Relaxed structures: ZnCd2Al3Bi3Te3

In ZnCd2Al3Bi3Te3, every Te atom was replaced by S or Se. Each began in the structure of ZnCd2Al3Bi3Te3, and the atoms and the lattice relaxed within its symmetry.

ZnCd2Al3Bi3S3 (Cm), relaxed in PBEsol:
{"group": "Cm", "cell": {"a": 7.417, "b": 12.865, "c": 7.268, "beta": 109.85}, "sites": [["Al", "2a", 0.0076, 0.5, 0.5255], ["Al", "4b", 0.0083, 0.1611, 0.5249], ["Bi", "2a", 0.1231, 0, 0.3595], ["Bi", "4b", 0.1266, 0.3312, 0.3868], ["Cd", "4b", 0.4924, 0.1675, 0.9752], ["S", "2a", 0.1371, 0.5, 0.8621], ["S", "4b", 0.1124, 0.1561, 0.8607], ["Zn", "2a", 0.4881, 0.5, 0.9635]]}

ZnCd2Al3Bi3S3 (Cm), relaxed in r2SCAN+D3(BJ)-ATM:
{"group": "Cm", "cell": {"a": 7.42, "b": 12.9, "c": 7.272, "beta": 109.8}, "sites": [["Al", "2a", 0.008, 0.5, 0.525], ["Al", "4b", 0.008, 0.1614, 0.5242], ["Bi", "2a", 0.1233, 0, 0.3616], ["Bi", "4b", 0.1267, 0.3313, 0.3878], ["Cd", "4b", 0.4928, 0.1677, 0.9761], ["S", "2a", 0.1369, 0.5, 0.86], ["S", "4b", 0.1114, 0.1556, 0.8585], ["Zn", "2a", 0.4891, 0.5, 0.966]]}

ZnCd2Al3Bi3Se3 (Cm), relaxed in PBEsol:
{"group": "Cm", "cell": {"a": 7.552, "b": 13.09, "c": 7.46, "beta": 109.69}, "sites": [["Al", "2a", 0.4963, 0, 0.4852], ["Al", "4b", 0.4952, 0.3378, 0.4857], ["Bi", "2a", 0.3774, 0.5, 0.639], ["Bi", "4b", 0.3731, 0.1683, 0.6137], ["Cd", "4b", 0.0044, 0.3324, 0.0156], ["Se", "2a", 0.3647, 0, 0.1375], ["Se", "4b", 0.3863, 0.3426, 0.1387], ["Zn", "2a", 0.0083, 0, 0.025]]}

ZnCd2Al3Bi3Se3 (Cm), relaxed in r2SCAN+D3(BJ)-ATM:
{"group": "Cm", "cell": {"a": 7.558, "b": 13.101, "c": 7.462, "beta": 109.7}, "sites": [["Al", "2a", 0.0036, 0.5, 0.5139], ["Al", "4b", 0.0043, 0.1624, 0.5134], ["Bi", "2a", 0.123, 0, 0.3627], ["Bi", "4b", 0.1274, 0.3317, 0.3877], ["Cd", "4b", 0.4961, 0.1678, 0.9858], ["Se", "2a", 0.135, 0.5, 0.8604], ["Se", "4b", 0.1128, 0.157, 0.8591], ["Zn", "2a", 0.4924, 0.5, 0.9771]]}

ZnCd2Al3Bi3Se3 (Cm), held on the lattice of ZnCd2Al3Bi3Te3, relaxed in r2SCAN:
{"group": "Cm", "cell": {"a": 7.804, "b": 13.525, "c": 7.827, "beta": 109.37}, "sites": [["Al", "2a", 0.0049, 0.5, 0.516], ["Al", "4b", 0.0051, 0.1623, 0.5155], ["Bi", "2a", 0.1236, 0, 0.3642], ["Bi", "4b", 0.128, 0.3319, 0.3883], ["Cd", "4b", 0.4966, 0.1668, 0.9907], ["Se", "2a", 0.1326, 0.5, 0.8544], ["Se", "4b", 0.1107, 0.1575, 0.8533], ["Zn", "2a", 0.4935, 0.5, 0.9757]]}

ZnCd2Al3Bi3Se3 (Cm), held on the lattice of ZnCd2Al3Bi3Te3, relaxed in PBEsol:
{"group": "Cm", "cell": {"a": 7.761, "b": 13.449, "c": 7.772, "beta": 109.41}, "sites": [["Al", "2a", 0.4953, 0, 0.484], ["Al", "4b", 0.4947, 0.3378, 0.4845], ["Bi", "2a", 0.3768, 0.5, 0.6373], ["Bi", "4b", 0.3724, 0.1681, 0.6131], ["Cd", "4b", 0.0039, 0.3332, 0.011], ["Se", "2a", 0.3669, 0, 0.1428], ["Se", "4b", 0.3882, 0.3421, 0.1438], ["Zn", "2a", 0.0072, 0, 0.0253]]}

ZnCd2Al3Bi3Se3 (Cm), held on the lattice of ZnCd2Al3Bi3Te3, relaxed in r2SCAN+D3(BJ)-ATM:
{"group": "Cm", "cell": {"a": 7.767, "b": 13.462, "c": 7.792, "beta": 109.37}, "sites": [["Al", "2a", 0.0049, 0.5, 0.5159], ["Al", "4b", 0.0051, 0.1624, 0.5154], ["Bi", "2a", 0.1234, 0, 0.3638], ["Bi", "4b", 0.1278, 0.3319, 0.3879], ["Cd", "4b", 0.4966, 0.1669, 0.9903], ["Se", "2a", 0.1328, 0.5, 0.855], ["Se", "4b", 0.1109, 0.1575, 0.8539], ["Zn", "2a", 0.4934, 0.5, 0.9761]]}
